Relaxed crystal structures

KTlS3 (Cmc21), relaxed in r2SCAN+rVV10:
{"group": "Cmc2_1", "cell": {"a": 7.176, "b": 10.049, "c": 7.209}, "sites": [["K", "4a", 0, 0.0982, 0], ["Tl", "4a", 0, 0.4253, 0.2058], ["S", "4a", 0, 0.209, 0.556], ["S", "8b", 0.2286, 0.166, 0.3861]]}

Cs2S3 (Cmc21), relaxed in r2SCAN+rVV10:
{"group": "Cmc2_1", "cell": {"a": 7.627, "b": 10.997, "c": 7.96}, "sites": [["Cs", "4a", 0, 0.0699, 0], ["Cs", "4a", 0, 0.3987, 0.7744], ["S", "4a", 0, 0.2932, 0.3059], ["S", "8b", 0.2201, 0.3339, 0.1604]]}

RbTlSe3 (Cmc21), relaxed in r2SCAN+rVV10:
{"group": "Cmc2_1", "cell": {"a": 7.569, "b": 10.607, "c": 7.735}, "sites": [["Rb", "4a", 0, 0.071, 0], ["Tl", "4a", 0, 0.4004, 0.2165], ["Se", "4a", 0, 0.2846, 0.6576], ["Se", "8b", 0.2445, 0.3267, 0.8437]]}

CsNaS3 (Cmc21), relaxed in r2SCAN+rVV10:
{"group": "Cmc2_1", "cell": {"a": 7.27, "b": 9.666, "c": 7.81}, "sites": [["Cs", "4a", 0, 0.0038, 0], ["Na", "4a", 0, 0.3589, 0.4546], ["S", "4a", 0, 0.339, 0.8913], ["S", "8b", 0.2259, 0.2756, 0.7466]]}

CsZnI3 (Cmc21), relaxed in r2SCAN+rVV10:
{"group": "Cmc2_1", "cell": {"a": 8.396, "b": 14.477, "c": 6.904}, "sites": [["Cs", "4a", 0, 0.1271, 0], ["Zn", "4a", 0, 0.4275, 0.1213], ["I", "4a", 0, 0.3994, 0.5041], ["I", "8b", 0.2343, 0.143, 0.5052]]}

GeClF3 (Cmc21), relaxed in r2SCAN+rVV10:
{"group": "Cmc2_1", "cell": {"a": 6.594, "b": 6.182, "c": 9.004}, "sites": [["Ge", "4a", 0, 0.0391, 0], ["Cl", "4a", 0, 0.3029, 0.1425], ["F", "4a", 0, 0.2006, 0.5942], ["F", "8b", 0.2076, 0.0358, 0.8868]]}
